Relaxed surfaces of Cr2SnF8 (P-1)

Miller indices refer to the conventional cell with roughly a = 5.3 Å, b = 5.0 Å, c = 12.4 Å, alpha = 89.8°, beta = 100.7°, gamma = 90.0°. A slab's termination, or an adsorbate's site, needn't be the most stable one. Unless it was free, the lattice is the bulk crystal's, which may come from another functional.

A (110) slab (12 Cr, 48 F and 6 Sn atoms), relaxed in r2SCAN:
66
Lattice="7.2443 0 0 -2.0666 12.3237 0 0 0 24.5013" pbc="T T F"
Sn 4.994 4.572 7.086
F 3.963 2.236 7.198
F 1.509 9.473 7.203
F 6.633 3.093 7.574
F 3.524 6.278 7.673
F 3.169 11.339 7.918
F 0.204 0.394 8.151
F 4.545 9.055 8.338
Cr 1.38 10.817 8.341
Cr 4.924 10.899 8.446
F 5.907 6.072 8.478
F -0.494 10.462 8.51
F 1.785 2.62 8.718
F 3.101 0.282 8.975
Cr 3.628 2.131 9.001
F 4.196 3.971 8.985
Cr -0.04 2.132 9.08
F 5.41 1.58 9.42
Sn 4.321 7.091 9.425
F 1.846 10.109 9.994
F -0.245 3.706 10.062
F 4.596 11.114 10.228
F 0.537 1.281 10.731
F 3.277 2.276 10.922
F 5.49 8.722 11.045
Sn 1.437 4.778 11.058
F -0.173 6.002 11.54
F -0.258 10.862 11.528
F 2.076 12.168 11.744
Cr 1.54 10.35 11.913
Cr 5.187 10.313 11.91
F 1.016 8.519 11.993
F 3.352 9.835 12.222
F 5.663 2.043 12.28
F 0.755 3.359 12.509
Cr 0.231 1.529 12.588
Cr 3.828 1.565 12.591
F 4.873 12.035 12.757
F 2.029 1.016 12.974
F 1.944 5.877 12.961
Sn 0.334 7.1 13.443
F 3.525 3.156 13.457
F -1.506 9.602 13.579
F 1.234 10.598 13.771
F 4.419 0.764 14.273
F 2.016 8.172 14.439
F -0.075 1.769 14.507
Sn 4.694 4.788 15.076
F 3.605 10.298 15.082
Cr 1.811 9.746 15.421
F 4.819 7.908 15.516
Cr 5.387 9.747 15.501
F -1.33 11.597 15.526
F -0.014 9.258 15.783
F 2.265 1.416 15.992
F 3.109 5.806 16.024
Cr 4.091 0.98 16.055
Cr 0.391 1.061 16.16
F 4.471 2.823 16.163
F 1.567 11.485 16.35
F 5.846 0.54 16.583
F 5.492 5.6 16.828
F 2.383 8.785 16.927
F 0.262 2.405 17.298
F 5.053 9.642 17.303
Sn 4.021 7.307 17.415

A (-111) slab (12 Cr, 48 F and 6 Sn atoms), relaxed in r2SCAN:
66
Lattice="7.2077 0 0 2.1741 12.3389 0 0 0 25.3428" pbc="T T F"
F 8.035 10.315 7.212
F 2.466 1.614 7.409
Sn 7.423 4.93 8.023
F 1.963 6.29 8.016
F 5.603 10.086 8.437
F 3.281 8.733 8.528
F 4.963 0.019 8.646
F 7.28 1.385 8.596
F 1.605 3.635 8.921
Cr 7.465 10.463 8.888
Cr 1.921 1.743 9.103
Cr 3.86 10.407 9.068
Cr 5.525 1.711 9.225
F 7.735 8.589 9.21
F 5.942 3.516 9.255
F 4.363 12.198 9.414
F 2.071 10.869 9.471
F 3.737 2.153 9.675
F 7.47 5.91 9.828
Sn 2.038 7.3 9.833
F 4.196 9.788 10.785
F 6.923 10.668 10.795
F 5.902 1.103 10.932
F 1.395 1.931 10.999
F 5.162 5.94 11.649
Sn 3.406 4.501 11.9
F 6.678 8.31 12.102
F 1.846 9.62 12.093
F 3.318 11.894 12.249
F 3.521 0.9 12.265
F 4.994 3.16 12.397
Cr 3.637 10.061 12.601
Cr 7.231 10.051 12.562
Cr 5.312 1.314 12.742
Cr 1.717 1.325 12.78
F 3.955 8.215 12.946
F 5.427 10.476 13.078
F 7.805 11.82 13.094
F 7.103 1.755 13.249
F 2.271 3.065 13.241
Sn 5.542 6.874 13.442
F 3.786 5.436 13.694
F 7.553 9.445 14.344
F 3.047 10.272 14.411
F 2.026 0.708 14.548
F 4.753 1.587 14.558
Sn 6.91 4.075 15.509
F 1.479 5.465 15.515
F 5.212 9.223 15.668
F 6.878 0.507 15.871
F 6.76 11.516 15.929
F 1.214 2.787 16.133
F 3.007 7.859 16.088
Cr 3.424 9.665 16.118
Cr 7.028 9.632 16.24
Cr 5.089 0.969 16.275
F 7.344 7.74 16.422
Cr 1.484 0.912 16.455
F 8.877 9.991 16.746
F 3.985 11.357 16.697
F 5.668 2.643 16.815
F 3.346 1.29 16.906
F 6.986 5.086 17.327
Sn 1.525 6.446 17.319
F 6.483 9.762 17.934
F 0.913 1.06 18.131

A (1-10) slab (12 Cr, 48 F and 6 Sn atoms), relaxed in r2SCAN with the first 26 atoms held:
66
Lattice="7.2077 0 0 -1.6464 12.3869 0 0 0 25.6153" pbc="T T F"
F 5.829 1.602 10.72
Sn 3.367 5.138 10.71
Sn 5.582 7.824 11.336
F 3.12 11.36 11.326
F 0.333 10.478 11.524
F 4.953 4.011 11.584
F 3.502 1.785 12.061
F 3.832 6.566 12.118
F 1.131 0.501 12.37
Cr 1.705 2.335 12.412
Cr 5.299 2.323 12.401
F 2.267 4.126 12.421
F -0.104 2.892 12.737
F 5.232 10.646 12.878
F 5.644 0.65 13.245
F 2.862 9.412 13.194
Cr -0.171 11.215 13.215
Cr 3.423 11.203 13.203
F 1.296 6.972 13.497
F 1.626 11.753 13.554
F 0.175 9.527 14.032
F 4.795 3.06 14.092
F 2.009 2.177 14.29
Sn -0.453 5.714 14.279
Sn 1.761 8.4 14.906
F -0.701 11.936 14.895
F 2.37 1.407 7.098
F 4.221 9.979 8.001
F 1.414 3.681 8.247
F -0.019 1.37 8.357
Sn -0.021 5.333 8.477
Cr 1.827 1.871 8.73
F 5.868 3.628 8.808
F 3.315 12.372 8.771
Cr 5.451 1.78 8.93
F 3.665 2.336 9.197
F 1.813 10.136 9.238
F 2.157 0.069 9.418
F -0.493 8.874 9.582
Cr 3.673 10.612 9.571
Cr 0.057 10.643 9.692
F 5.339 6.38 9.841
F 5.478 11.197 9.967
F 0.659 5.493 10.342
F 4.012 8.923 10.445
F 1.348 2.432 10.552
F 3.781 11.106 15.063
F 1.116 4.615 15.17
F 4.47 8.045 15.273
F 6.858 2.341 15.648
F -0.211 7.158 15.775
Cr 5.072 2.895 15.923
Cr 1.455 2.926 16.045
F 5.621 4.664 16.033
F 4.618 1.082 16.197
F 3.315 3.402 16.377
F 1.463 11.202 16.418
Cr -0.322 11.758 16.686
F 1.814 1.166 16.844
F -0.74 9.91 16.808
Cr 3.301 11.667 16.886
Sn 5.149 8.205 17.138
F 5.147 12.168 17.259
F 3.714 9.857 17.368
F 0.907 3.559 17.615
F 2.759 12.131 18.517

A (10-1) slab (8 Cr, 32 F and 4 Sn atoms), relaxed in r2SCAN:
44
Lattice="4.9545 0 0 -0.2867 12.5257 0 0 0 24.2561" pbc="T T F"
F -0.202 10.448 6.997
F 2.285 1.594 7.58
F 3.996 8.087 7.931
Cr 3.507 9.887 8.124
F 2.781 11.67 8.193
F 0.13 5.452 8.323
Cr 3.632 0.924 8.54
F 4.402 2.664 8.646
F 1.865 9.233 8.99
F 0.298 0.213 9.364
Sn 3.658 6.441 9.441
Sn 1.015 3.752 9.583
F 4.327 10.015 9.794
F 2.78 1.022 10.188
F 0.304 7.526 10.364
Cr 0.939 9.303 10.643
F 4.519 4.73 10.676
F 1.556 11.091 10.888
Cr 1.176 0.362 11.048
F 0.608 2.143 11.162
F 2.489 8.592 11.524
F 4.294 12.247 11.945
F 0.007 9.39 12.311
F 2.099 0.519 12.732
F 3.98 6.968 13.094
Cr 3.412 8.749 13.209
F 2.745 10.546 13.368
F 0.069 4.381 13.58
Cr 3.362 12.334 13.613
F 4.284 1.585 13.892
F 1.808 8.089 14.068
F -0.026 11.621 14.462
Sn 3.572 5.359 14.674
Sn 0.93 2.67 14.815
F 4.29 8.898 14.893
F 2.436 12.404 15.266
F 0.186 6.447 15.611
Cr 0.956 8.187 15.716
F 4.457 3.659 15.933
F 1.52 9.967 16.063
Cr 0.794 11.75 16.132
F 0.592 1.024 16.325
F 2.303 7.517 16.677
F 4.504 11.189 17.259

A (010) slab (12 Cr, 48 F and 6 Sn atoms), relaxed in r2SCAN:
66
Lattice="5.2601 0 0 -2.5511 12.2326 0 0 0 28.6622" pbc="T T F"
F 2.558 9.938 7.071
F 2.6 2.295 7.243
F 1.304 12.186 7.535
Sn 1.255 4.751 8.128
Cr 4.029 1.747 8.19
Cr 1.318 10.404 8.24
F -0.714 3.522 8.415
F 1.12 8.598 8.811
F 0.472 1.265 9.021
F 2.726 6.149 9.07
F -0.378 10.816 9.121
F 0.271 5.967 9.507
F 3.123 1.312 9.749
F 2.247 10.915 9.767
F 1.68 3.558 9.855
F -1.624 8.654 10.146
Sn 1.743 7.363 10.428
Cr 1.458 1.798 10.56
Cr -1.389 10.431 10.68
F 1.323 0.033 11.259
F -0.141 2.303 11.471
F 0.208 9.974 11.632
F 2.466 2.355 12.105
F 2.818 10.047 12.244
F 3.9 0.065 12.465
Cr 4.077 1.89 13.042
Sn 0.873 4.947 13.214
Cr 1.221 10.529 13.168
F 4.284 3.673 13.587
F 1.098 8.751 13.846
F 0.427 1.428 13.963
F 2.546 6.319 13.966
F -0.391 10.999 14.07
F 3.05 1.477 14.593
F 0.113 6.157 14.696
F 2.231 11.048 14.699
F 1.561 3.725 14.816
F -1.625 8.803 15.076
Sn 1.785 7.529 15.448
Cr 1.438 1.947 15.495
Cr -1.419 10.586 15.621
F 1.31 0.178 16.197
F -0.16 2.429 16.419
F 0.193 10.121 16.558
F 2.451 2.502 17.031
F 2.8 10.173 17.191
F 3.887 0.211 17.403
Cr 4.048 2.045 17.982
Cr 1.201 10.678 18.102
Sn 0.916 5.113 18.234
F 4.283 3.822 18.517
F 0.979 8.918 18.808
F 0.411 1.561 18.895
F -0.464 11.164 18.914
F 2.388 6.509 19.155
F 3.036 1.66 19.541
F -0.067 6.327 19.592
F 2.186 11.211 19.641
F 1.539 3.878 19.851
F 3.373 8.954 20.248
Cr 1.341 2.071 20.422
Sn 1.404 7.725 20.534
Cr -1.37 10.729 20.472
F 1.355 0.29 21.127
F 0.059 10.181 21.42
F 0.101 2.538 21.592

A (-111) slab (12 Cr, 48 F and 6 Sn atoms), relaxed in r2SCAN:
66
Lattice="7.2077 0 0 2.1741 12.3389 0 0 0 24.8494" pbc="T T F"
F 6.258 1.739 7.209
F 2.157 3.091 7.263
F 5.583 6.917 7.459
Sn 3.691 5.209 7.884
F 7.131 9.538 7.97
F 2.3 10.699 8.219
F 1.638 0.536 8.32
F 5.388 4.059 8.423
F 3.997 1.754 8.533
F 4.416 9.254 8.807
Cr 7.729 11.037 8.825
Cr 4.056 11.097 8.824
Cr 5.814 2.227 8.865
Cr 2.215 2.329 8.903
F 5.894 11.47 9.137
Sn 5.904 7.716 9.257
F 6.134 0.387 9.438
F 7.606 2.768 9.365
F 2.823 4.025 9.511
F 4.219 6.42 9.58
F 7.965 10.259 10.483
F 3.539 11.229 10.573
F 2.431 1.546 10.71
F 5.286 2.558 10.768
F 1.757 6.412 11.382
Sn 7.225 4.978 11.679
F 3.274 8.821 11.788
F 5.653 10.106 11.848
F 4.96 0.057 11.966
F 7.334 1.375 12.048
F 1.588 3.64 12.207
Cr 3.851 10.507 12.371
Cr 7.451 10.549 12.356
Cr 1.931 1.79 12.493
Cr 5.531 1.832 12.479
F 7.794 8.699 12.642
F 2.048 10.964 12.801
F 4.422 12.282 12.884
F 3.728 2.233 13.002
F 6.108 3.517 13.061
Sn 2.157 7.361 13.17
F 7.625 5.927 13.467
F 4.096 9.781 14.081
F 6.951 10.793 14.139
F 5.843 1.11 14.276
F 1.417 2.08 14.367
F 5.163 5.919 15.269
F 6.558 8.314 15.339
F 3.247 11.952 15.412
F 1.776 9.571 15.485
Sn 3.478 4.623 15.592
F 3.488 0.869 15.713
Cr 7.167 10.01 15.947
Cr 5.326 1.242 16.025
Cr 1.653 1.302 16.024
F 4.966 3.085 16.043
Cr 3.568 10.112 15.985
F 5.385 10.585 16.316
F 3.994 8.28 16.426
F 7.743 11.803 16.529
F 7.081 1.64 16.63
F 2.251 2.801 16.88
Sn 5.691 7.13 16.965
F 3.799 5.422 17.39
F 7.224 9.248 17.587
F 3.124 10.6 17.641

A (21-1) slab (20 Cr, 80 F and 10 Sn atoms), relaxed in r2SCAN:
110
Lattice="11.242 0 0 5.3936 12.2308 0 0 0 25.8888" pbc="T T F"
F 4.119 2.938 6.929
F 6.509 1.45 7.273
F 9.79 8.717 7.293
F 3.892 0.129 7.524
F 7.65 10.051 7.579
Cr 9.481 10.413 7.75
F 11.402 10.694 7.729
Sn 6.418 8.248 7.795
Cr 4.76 1.777 8.115
F 5.06 10.454 8.085
F 11.639 2.105 8.422
F 11.173 5.943 8.371
F 13.504 12.011 8.673
Sn 12.646 4.496 8.78
F 12.301 8.48 8.931
Cr 12.812 10.285 8.921
F 9.018 2.291 9.046
F 7.7 7.194 8.964
Cr 7.265 1.462 9.054
F 6.105 3.005 9.097
F 5.62 0.597 9.394
F 3.313 2.194 9.353
F 9.362 10.07 9.58
F 5.563 8.65 9.733
F 14.397 9.827 9.795
Cr 4.983 10.462 9.912
Cr 10.727 1.981 9.997
F 10.35 0.09 10.075
F 11.11 3.868 10.106
F 6.821 10.941 10.141
Sn 11.037 7.249 10.169
F 12.751 6.067 10.353
F 11.857 10.722 10.414
Sn 7.724 5.033 10.619
F 3.497 0.055 10.934
F 7.496 1.366 10.937
F 1.144 1.588 10.926
F 5.964 6.002 10.962
Cr 3.01 1.875 11.211
Cr 8.346 10.502 11.186
F 7.758 8.714 11.402
F 4.862 2.252 11.498
F 2.643 3.699 11.551
F 9.848 2.314 11.716
F 4.884 10.121 11.84
F 12.097 8.597 11.853
F 6.956 3.657 12.174
F 9.899 10.033 12.176
Cr 11.771 10.383 12.321
F 8.125 6.256 12.35
F 13.612 10.858 12.356
Cr 6.456 1.838 12.469
F 5.938 0.008 12.658
Sn 6.512 7.586 12.702
F 7.48 10.937 12.807
F 2.883 1.454 13.081
F 10.273 0.152 13.231
Sn 3.851 4.805 13.187
Cr 15.149 10.554 13.42
F 7.993 1.533 13.532
F 13.48 6.135 13.538
Cr 9.834 2.008 13.568
F 11.706 2.358 13.713
F 14.649 8.734 13.715
F 5.479 2.27 14.049
F 9.508 3.794 14.036
F 11.757 10.077 14.172
F 7.72 8.692 14.337
F 5.501 10.14 14.391
F 2.605 3.677 14.486
Cr 2.017 1.889 14.703
Cr 7.353 10.516 14.678
F 4.399 6.389 14.926
F 1.473 0.106 14.955
F 9.219 10.803 14.963
F 14.109 11.025 14.952
Sn 13.881 7.358 15.27
F 9.748 1.669 15.474
F 8.854 6.324 15.536
F 3.542 1.45 15.748
Sn 10.568 5.142 15.72
F 5.861 0.071 15.814
F 10.495 8.523 15.783
Cr 10.878 10.41 15.892
Cr 5.38 1.929 15.977
F 7.208 2.564 16.094
F 4.8 3.741 16.156
F 12.243 2.322 16.308
F 7.05 10.197 16.536
F 15.985 11.795 16.495
F 4.258 9.386 16.792
F 12.587 10.1 16.843
Cr 14.34 10.929 16.835
F 2.663 5.198 16.925
Cr 8.793 2.106 16.967
F 9.304 3.911 16.957
Sn 8.959 7.895 17.109
F 8.101 0.38 17.215
F 10.432 6.448 17.517
F 9.966 10.286 17.466
F 5.303 1.937 17.804
Cr 5.602 10.614 17.774
Cr 0.882 1.978 18.139
Sn 3.945 4.143 18.094
F 10.203 1.697 18.16
F 2.713 2.34 18.31
F 1.078 0.031 18.365
F 11.814 3.674 18.596
F 15.096 10.941 18.616
F 6.244 9.454 18.96

A (10-2) slab (12 Cr, 48 F and 6 Sn atoms), relaxed in r2SCAN with the first 24 atoms held:
66
Lattice="4.9545 0 0 -0.26 14.5971 0 0 0 26.9751" pbc="T T F"
Cr 3.424 11.16 11.022
Cr 0.903 6.546 11.547
F 0.005 10.201 11.619
F 4.053 12.728 11.906
F 2.446 5.558 12.13
F 1.553 8.116 12.407
F 0.163 0.859 12.517
F 2.465 10.677 12.604
F 3.982 3.508 12.953
F -0.029 6.044 13.129
Cr 0.917 9.731 13.232
Sn 0.682 13.4 13.168
Cr 3.384 5.102 13.743
Sn 3.619 1.433 13.807
F 4.33 8.789 13.846
F 0.319 11.325 14.022
F 1.837 4.157 14.371
F 4.138 13.975 14.458
F 2.748 6.717 14.568
F 1.855 9.275 14.845
F 0.248 2.105 15.069
F 4.296 4.632 15.356
Cr 3.398 8.288 15.428
Cr 0.877 3.673 15.953
F 0.803 0.111 7.61
F 3.253 1.746 7.758
F 1.761 11.928 7.777
F 2.361 8.921 7.935
F 3.843 6.378 8.485
Cr 0.967 10.303 8.47
F 0.415 3.104 8.608
F -0.063 8.745 8.793
Sn 4.696 1.215 8.916
Cr 1.482 13.458 8.918
Cr 3.299 7.984 9.327
F 4.447 11.387 9.381
F 3.549 14.12 9.361
Sn 3.611 4.328 9.458
F 1.768 7.002 9.932
F 1.28 0.509 10.011
F 2.687 9.559 10.286
F 3.86 2.182 10.434
F 1.946 12.177 10.404
F 0.283 4.953 10.662
F 4.254 7.395 10.931
F 0.047 7.438 16.044
F 4.018 9.881 16.313
F 0.442 12.651 16.541
F 2.355 2.656 16.571
F 1.615 5.275 16.689
F 2.533 7.831 17.043
F 3.021 14.324 16.964
Sn 0.691 10.505 17.517
F 0.752 0.713 17.614
F 4.809 3.447 17.595
Cr 1.002 6.85 17.648
Cr 2.819 1.375 18.057
Sn 4.56 13.619 18.059
F 4.364 6.089 18.182
F 3.887 11.73 18.367
Cr 3.334 4.531 18.505
F 0.458 8.456 18.49
F 1.94 5.913 19.04
F 2.54 2.905 19.198
F 1.048 13.087 19.217
F 3.758 0.125 19.365
